Relaxed structures from a DFT study of SiHF2 adsorbed on Mo(110)

They can include metastable forms and reference structures, such as a clean host or a free molecule. Learned potentials proposed many of the starting structures, and made any amorphous part.

A slab (F2HMo64Si), relaxed in rev-vdW-DF2 with the first 32 atoms held:
68
Lattice="10.9074 0 0 -3.6358 10.2836 0 0 0 22.5" pbc="T T F"
Mo 0 0 6
Mo 2.727 0 6
Mo 5.454 0 6
Mo 8.181 0 6
Mo -0.909 2.571 6
Mo 1.818 2.571 6
Mo 4.545 2.571 6
Mo 7.272 2.571 6
Mo -1.818 5.142 6
Mo 0.909 5.142 6
Mo 3.636 5.142 6
Mo 6.363 5.142 6
Mo -2.727 7.713 6
Mo 0 7.713 6
Mo 2.727 7.713 6
Mo 5.454 7.713 6
Mo 0.909 1.285 8.226
Mo 3.636 1.285 8.226
Mo 6.363 1.285 8.226
Mo 9.089 1.285 8.226
Mo 0 3.856 8.226
Mo 2.727 3.856 8.226
Mo 5.454 3.856 8.226
Mo 8.181 3.856 8.226
Mo -0.909 6.427 8.226
Mo 1.818 6.427 8.226
Mo 4.545 6.427 8.226
Mo 7.272 6.427 8.226
Mo -1.818 8.998 8.226
Mo 0.909 8.998 8.226
Mo 3.636 8.998 8.226
Mo 6.363 8.998 8.226
Mo -0.921 10.271 10.444
Mo 8.178 0.005 10.463
Mo 10.904 0.003 10.466
Mo -0.907 2.571 10.456
Mo 1.822 2.566 10.468
Mo 4.562 2.572 10.468
Mo 7.282 2.581 10.458
Mo -1.815 5.144 10.466
Mo 0.91 5.142 10.458
Mo 3.639 5.139 10.468
Mo 6.363 5.145 10.466
Mo -2.726 7.709 10.471
Mo 0.001 7.709 10.466
Mo 2.726 7.714 10.456
Mo 5.452 7.712 10.466
Mo 1.803 10.275 10.456
Mo 0.883 1.289 12.602
Mo 6.405 1.266 12.637
Mo 9.097 1.286 12.617
Mo 8.202 3.849 12.59
Mo -0.001 3.857 12.604
Mo 2.689 3.889 12.587
Mo 5.458 3.879 12.633
Mo -0.908 6.428 12.602
Mo 1.822 6.428 12.607
Mo 4.545 6.444 12.594
Mo 7.275 6.441 12.606
Mo -1.819 8.993 12.595
Mo 0.923 8.982 12.594
Mo 3.637 8.999 12.606
Mo 6.367 8.995 12.6
Mo 3.618 1.294 12.653
H 3.426 1.673 14.474
Si 5.082 1.885 14.679
F 5.047 3.503 15.1
F 5.24 1.21 16.129

A slab (F2HMo64Si), relaxed in rev-vdW-DF2 with the first 32 atoms held:
68
Lattice="10.9074 0 0 -3.6358 10.2836 0 0 0 22.5" pbc="T T F"
Mo 0 0 6
Mo 2.727 0 6
Mo 5.454 0 6
Mo 8.181 0 6
Mo -0.909 2.571 6
Mo 1.818 2.571 6
Mo 4.545 2.571 6
Mo 7.272 2.571 6
Mo -1.818 5.142 6
Mo 0.909 5.142 6
Mo 3.636 5.142 6
Mo 6.363 5.142 6
Mo -2.727 7.713 6
Mo 0 7.713 6
Mo 2.727 7.713 6
Mo 5.454 7.713 6
Mo 0.909 1.285 8.226
Mo 3.636 1.285 8.226
Mo 6.363 1.285 8.226
Mo 9.089 1.285 8.226
Mo 0 3.856 8.226
Mo 2.727 3.856 8.226
Mo 5.454 3.856 8.226
Mo 8.181 3.856 8.226
Mo -0.909 6.427 8.226
Mo 1.818 6.427 8.226
Mo 4.545 6.427 8.226
Mo 7.272 6.427 8.226
Mo -1.818 8.998 8.226
Mo 0.909 8.998 8.226
Mo 3.636 8.998 8.226
Mo 6.363 8.998 8.226
Mo 8.193 0.013 10.444
Mo 5.468 0.009 10.456
Mo -0.91 2.574 10.471
Mo 1.82 2.571 10.466
Mo 4.546 2.569 10.456
Mo 7.27 2.574 10.466
Mo 0.909 5.139 10.467
Mo 3.632 5.145 10.468
Mo 6.361 5.141 10.458
Mo 9.086 5.139 10.466
Mo -0.011 7.703 10.458
Mo 2.71 7.712 10.468
Mo 5.449 7.718 10.468
Mo 8.179 7.712 10.456
Mo -3.632 10.28 10.466
Mo -0.906 10.279 10.463
Mo 0.906 1.288 12.6
Mo 3.634 1.284 12.607
Mo 6.348 1.301 12.593
Mo 9.09 1.29 12.594
Mo -0.003 3.843 12.606
Mo 2.726 3.841 12.595
Mo 5.45 3.856 12.607
Mo 8.18 3.856 12.603
Mo -0.93 6.435 12.591
Mo 1.814 6.404 12.633
Mo 4.581 6.395 12.587
Mo 7.273 6.427 12.604
Mo -1.826 8.998 12.617
Mo 0.867 9.017 12.636
Mo 6.388 8.994 12.602
Mo 3.653 8.989 12.652
H 3.85 8.613 14.472
Si 2.192 8.405 14.681
F 2.224 6.8 15.129
F 2.034 9.111 16.116

A slab (F2HMo64Si), relaxed in rev-vdW-DF2 with the first 32 atoms held:
68
Lattice="10.9074 0 0 -3.6358 10.2836 0 0 0 22.5" pbc="T T F"
Mo 0 0 6
Mo 2.727 0 6
Mo 5.454 0 6
Mo 8.181 0 6
Mo -0.909 2.571 6
Mo 1.818 2.571 6
Mo 4.545 2.571 6
Mo 7.272 2.571 6
Mo -1.818 5.142 6
Mo 0.909 5.142 6
Mo 3.636 5.142 6
Mo 6.363 5.142 6
Mo -2.727 7.713 6
Mo 0 7.713 6
Mo 2.727 7.713 6
Mo 5.454 7.713 6
Mo 0.909 1.285 8.226
Mo 3.636 1.285 8.226
Mo 6.363 1.285 8.226
Mo 9.089 1.285 8.226
Mo 0 3.856 8.226
Mo 2.727 3.856 8.226
Mo 5.454 3.856 8.226
Mo 8.181 3.856 8.226
Mo -0.909 6.427 8.226
Mo 1.818 6.427 8.226
Mo 4.545 6.427 8.226
Mo 7.272 6.427 8.226
Mo -1.818 8.998 8.226
Mo 0.909 8.998 8.226
Mo 3.636 8.998 8.226
Mo 6.363 8.998 8.226
Mo 4.552 2.574 10.45
Mo 6.377 5.169 10.429
Mo -0.924 10.269 10.443
Mo 5.449 0.008 10.48
Mo 8.176 0.005 10.462
Mo 10.904 0.002 10.461
Mo -0.907 2.571 10.46
Mo 1.824 2.57 10.464
Mo 7.268 2.575 10.483
Mo -1.818 5.14 10.466
Mo 0.916 5.139 10.466
Mo 3.637 5.142 10.47
Mo -2.722 7.721 10.467
Mo 0.004 7.711 10.469
Mo 2.728 7.715 10.459
Mo 5.453 7.714 10.459
Mo 0.883 1.294 12.604
Mo 3.6 1.287 12.634
Mo 9.121 1.284 12.604
Mo 0.008 3.859 12.6
Mo 2.717 3.878 12.63
Mo 5.447 3.876 12.616
Mo 8.181 3.853 12.609
Mo -0.917 6.429 12.599
Mo 1.815 6.427 12.608
Mo 4.528 6.426 12.609
Mo 7.259 6.408 12.593
Mo -1.822 8.993 12.591
Mo 0.921 8.976 12.596
Mo 3.643 8.985 12.601
Mo 6.361 8.992 12.594
Mo 6.442 1.249 12.652
H 3.729 1.137 14.461
Si 4.781 2.455 14.581
F 6.063 1.482 15.088
F 4.242 2.988 16.001

A slab (F2HMo64Si), relaxed in rev-vdW-DF2 with the first 32 atoms held:
68
Lattice="10.9074 0 0 -3.6358 10.2836 0 0 0 22.5" pbc="T T F"
Mo 0 0 6
Mo 2.727 0 6
Mo 5.454 0 6
Mo 8.181 0 6
Mo -0.909 2.571 6
Mo 1.818 2.571 6
Mo 4.545 2.571 6
Mo 7.272 2.571 6
Mo -1.818 5.142 6
Mo 0.909 5.142 6
Mo 3.636 5.142 6
Mo 6.363 5.142 6
Mo -2.727 7.713 6
Mo 0 7.713 6
Mo 2.727 7.713 6
Mo 5.454 7.713 6
Mo 0.909 1.285 8.226
Mo 3.636 1.285 8.226
Mo 6.363 1.285 8.226
Mo 9.089 1.285 8.226
Mo 0 3.856 8.226
Mo 2.727 3.856 8.226
Mo 5.454 3.856 8.226
Mo 8.181 3.856 8.226
Mo -0.909 6.427 8.226
Mo 1.818 6.427 8.226
Mo 4.545 6.427 8.226
Mo 7.272 6.427 8.226
Mo -1.818 8.998 8.226
Mo 0.909 8.998 8.226
Mo 3.636 8.998 8.226
Mo 6.363 8.998 8.226
Mo 7.273 2.579 10.449
Mo -1.797 5.164 10.429
Mo 1.809 10.265 10.443
Mo 2.724 0.003 10.469
Mo 8.177 0.005 10.464
Mo 10.903 0.005 10.466
Mo -0.909 2.572 10.47
Mo 1.819 2.573 10.459
Mo 4.554 2.569 10.48
Mo 0.91 5.141 10.459
Mo 3.642 5.139 10.462
Mo 6.368 5.139 10.483
Mo 0.006 7.72 10.467
Mo 2.73 7.71 10.461
Mo 5.453 7.715 10.46
Mo 8.179 7.712 10.466
Mo 0.91 1.282 12.607
Mo 3.61 1.289 12.595
Mo 6.376 1.252 12.634
Mo 9.113 1.284 12.629
Mo 0.004 3.841 12.609
Mo 2.713 3.859 12.601
Mo 5.396 3.918 12.649
Mo 8.202 3.855 12.616
Mo -0.923 6.409 12.593
Mo 1.813 6.423 12.594
Mo 7.268 6.427 12.61
Mo 4.533 6.456 12.605
Mo -1.814 8.991 12.599
Mo 0.905 8.992 12.591
Mo 3.652 8.977 12.604
Mo 6.363 9.007 12.6
H 6.209 1.316 14.465
Si 7.086 2.753 14.584
F 5.746 3.631 15.105
F 7.782 2.416 15.997

A slab (F2HMo64Si), relaxed in rev-vdW-DF2 with the first 32 atoms held:
68
Lattice="10.9074 0 0 -3.6358 10.2836 0 0 0 22.5" pbc="T T F"
Mo 0 0 6
Mo 2.727 0 6
Mo 5.454 0 6
Mo 8.181 0 6
Mo -0.909 2.571 6
Mo 1.818 2.571 6
Mo 4.545 2.571 6
Mo 7.272 2.571 6
Mo -1.818 5.142 6
Mo 0.909 5.142 6
Mo 3.636 5.142 6
Mo 6.363 5.142 6
Mo -2.727 7.713 6
Mo 0 7.713 6
Mo 2.727 7.713 6
Mo 5.454 7.713 6
Mo 0.909 1.285 8.226
Mo 3.636 1.285 8.226
Mo 6.363 1.285 8.226
Mo 9.089 1.285 8.226
Mo 0 3.856 8.226
Mo 2.727 3.856 8.226
Mo 5.454 3.856 8.226
Mo 8.181 3.856 8.226
Mo -0.909 6.427 8.226
Mo 1.818 6.427 8.226
Mo 4.545 6.427 8.226
Mo 7.272 6.427 8.226
Mo -1.818 8.998 8.226
Mo 0.909 8.998 8.226
Mo 3.636 8.998 8.226
Mo 6.363 8.998 8.226
Mo 0.901 5.125 10.444
Mo 2.733 -0.001 10.463
Mo 5.46 0.013 10.458
Mo 8.184 0.002 10.466
Mo 1.823 2.568 10.466
Mo 4.545 2.573 10.456
Mo 7.273 2.575 10.466
Mo 9.995 2.57 10.471
Mo 3.63 5.144 10.468
Mo 6.363 5.144 10.458
Mo 9.086 5.142 10.466
Mo -2.725 7.712 10.456
Mo -0.004 7.696 10.456
Mo 2.722 7.729 10.469
Mo 5.449 7.715 10.468
Mo -3.636 10.282 10.466
Mo 0.905 1.288 12.6
Mo 3.633 1.294 12.617
Mo 6.349 1.301 12.589
Mo 9.102 1.293 12.606
Mo 2.74 3.833 12.602
Mo -0.004 3.854 12.594
Mo 5.455 3.855 12.605
Mo 8.181 3.858 12.602
Mo -0.928 6.436 12.594
Mo 4.588 6.402 12.587
Mo 7.271 6.431 12.607
Mo -1.818 9 12.607
Mo 0.876 9.032 12.636
Mo 3.655 9.01 12.635
Mo 6.377 9.005 12.594
Mo 1.832 6.414 12.651
H 2.266 6.362 14.469
Si 1.897 7.991 14.675
F 3.432 8.503 15.096
F 1.205 7.902 16.123
